Relaxed surfaces of Gd3NiAlO7 (P63)

Miller indices refer to the conventional cell with roughly a = 8.2 Å, c = 5.1 Å. A slab's termination, or an adsorbate's site, needn't be the most stable one. Unless it was free, the lattice is the bulk crystal's, which may come from another functional.

A (11-20) slab (4 Al, 12 Gd, 4 Ni and 28 O atoms), relaxed in r2SCAN with the first 14 atoms held:
48
Lattice="5.0742 0 0 0 14.2626 0 0 0 23.6298" pbc="T T F"
Gd 2.53 9.827 10.293
O 1.447 3.416 10.953
O 0.41 6.108 11.027
O 2.947 7.72 11.278
O 3.984 11.369 11.254
Gd 2.53 13.38 11.27
Gd 5.067 1.813 11.807
Gd 2.53 5.318 11.823
Gd 5.067 8.014 12.36
O 1.447 10.025 12.376
O 0.41 13.674 12.352
O 2.947 1.023 12.603
O 3.984 3.715 12.677
Gd 5.067 11.567 13.336
Gd 4.857 8.821 7.904
O 1.316 2.789 8.227
O 0.283 6.54 8.256
Gd 0.037 0.895 8.488
O 2.864 8.254 8.501
O 4.229 10.759 8.537
Gd 0.114 4.548 9.257
O 4.155 13.542 9.495
O 3.98 2.381 9.647
O 3.019 5.333 9.632
Ni 1.657 7.072 9.622
Al 2.24 2.47 9.7
Ni 4.112 7.044 9.784
Al 4.81 11.884 9.759
O 1.504 0.874 10.043
O 0.384 8.652 10.001
O 1.46 11.862 9.955
O 4.041 6.257 13.587
O 2.921 12.742 13.628
O 3.997 9.532 13.675
Ni 1.575 0.087 13.846
Al 4.777 4.662 13.93
Al 2.272 9.509 13.871
Ni 4.194 0.059 14.008
O 0.482 1.798 13.998
O 1.443 4.75 13.983
O 1.618 7.852 14.135
Gd 2.652 2.583 14.373
Gd 2.574 6.237 15.142
O 1.692 10.635 15.093
O 0.327 13.14 15.129
O 2.82 0.592 15.374
O 3.853 4.342 15.403
Gd 2.32 12.573 15.726

A (11-20) slab with C added as an adsorbate (4 Al, 1 C, 12 Gd, 4 Ni and 28 O atoms), relaxed in r2SCAN with the first 28 atoms held:
49
Lattice="5.0742 0 0 0 14.2626 0 0 0 23.6298" pbc="T T F"
Gd 4.857 8.821 6.654
O 1.316 2.789 6.977
O 0.283 6.54 7.006
Gd 0.037 0.895 7.238
O 2.864 8.254 7.251
O 4.229 10.759 7.287
Gd 0.114 4.548 8.007
O 4.155 13.542 8.245
O 3.98 2.381 8.397
O 3.019 5.333 8.382
Ni 1.657 7.072 8.372
Al 2.24 2.47 8.45
Ni 4.112 7.044 8.534
Al 4.81 11.884 8.509
O 1.46 11.862 8.705
O 1.504 0.874 8.793
O 0.384 8.652 8.751
Gd 2.53 9.827 9.043
O 1.447 3.416 9.703
O 0.41 6.108 9.777
O 2.947 7.72 10.028
O 3.984 11.369 10.004
Gd 2.53 13.38 10.02
Gd 5.067 1.813 10.557
Gd 2.53 5.318 10.573
Gd 5.067 8.014 11.11
O 1.447 10.025 11.126
O 0.41 13.674 11.102
O 3.001 1.04 11.383
O 3.98 3.699 11.445
Gd 5.016 11.518 12.012
O 4.044 6.266 12.338
O 4.011 9.517 12.393
O 2.919 12.67 12.386
Al 2.313 9.354 12.509
Ni 1.601 0.046 12.601
O 0.511 1.755 12.749
Al 4.78 4.673 12.686
O 1.627 7.756 12.741
Ni 4.22 0.014 12.765
O 1.447 4.741 12.752
Gd 2.656 2.58 13.149
O 0.355 13.029 13.837
Gd 2.597 6.253 13.946
O 1.735 10.421 13.87
O 2.847 0.55 14.139
O 3.843 4.354 14.151
Gd 2.363 12.602 14.558
C 2.249 10.095 15.078

A (11-20) slab with C added as an adsorbate (4 Al, 1 C, 12 Gd, 4 Ni and 28 O atoms, net moment 2 μB), relaxed in r2SCAN with the first 28 atoms held:
49
Lattice="5.0742 0 0 0 14.2626 0 0 0 23.6298" pbc="T T F"
Gd 4.857 8.821 6.654
O 1.316 2.789 6.977
O 0.283 6.54 7.006
Gd 0.037 0.895 7.238
O 2.864 8.254 7.251
O 4.229 10.759 7.287
Gd 0.114 4.548 8.007
O 4.155 13.542 8.245
O 3.98 2.381 8.397
O 3.019 5.333 8.382
Ni 1.657 7.072 8.372
Al 2.24 2.47 8.45
Ni 4.112 7.044 8.534
Al 4.81 11.884 8.509
O 1.46 11.862 8.705
O 1.504 0.874 8.793
O 0.384 8.652 8.751
Gd 2.53 9.827 9.043
O 1.447 3.416 9.703
O 0.41 6.108 9.777
O 2.947 7.72 10.028
O 3.984 11.369 10.004
Gd 2.53 13.38 10.02
Gd 5.067 1.813 10.557
Gd 2.53 5.318 10.573
Gd 5.067 8.014 11.11
O 1.447 10.025 11.126
O 0.41 13.674 11.102
O 2.992 1.063 11.378
O 3.978 3.695 11.463
Gd 5.029 11.477 12.057
O 4.07 6.237 12.351
O 3.969 9.484 12.424
O 2.916 12.718 12.354
Ni 1.586 0.068 12.578
Al 4.863 4.676 12.588
Al 2.248 9.5 12.632
Ni 4.203 0.022 12.737
O 0.523 1.803 12.745
O 1.514 4.78 12.669
O 1.55 7.869 12.9
Gd 2.62 2.543 13.207
O 1.669 10.614 13.841
O 0.326 13.102 13.835
Gd 2.571 6.303 13.901
O 2.829 0.539 14.111
O 4.187 4.308 14.222
Gd 2.296 12.554 14.472
C 3.22 4.254 15.19
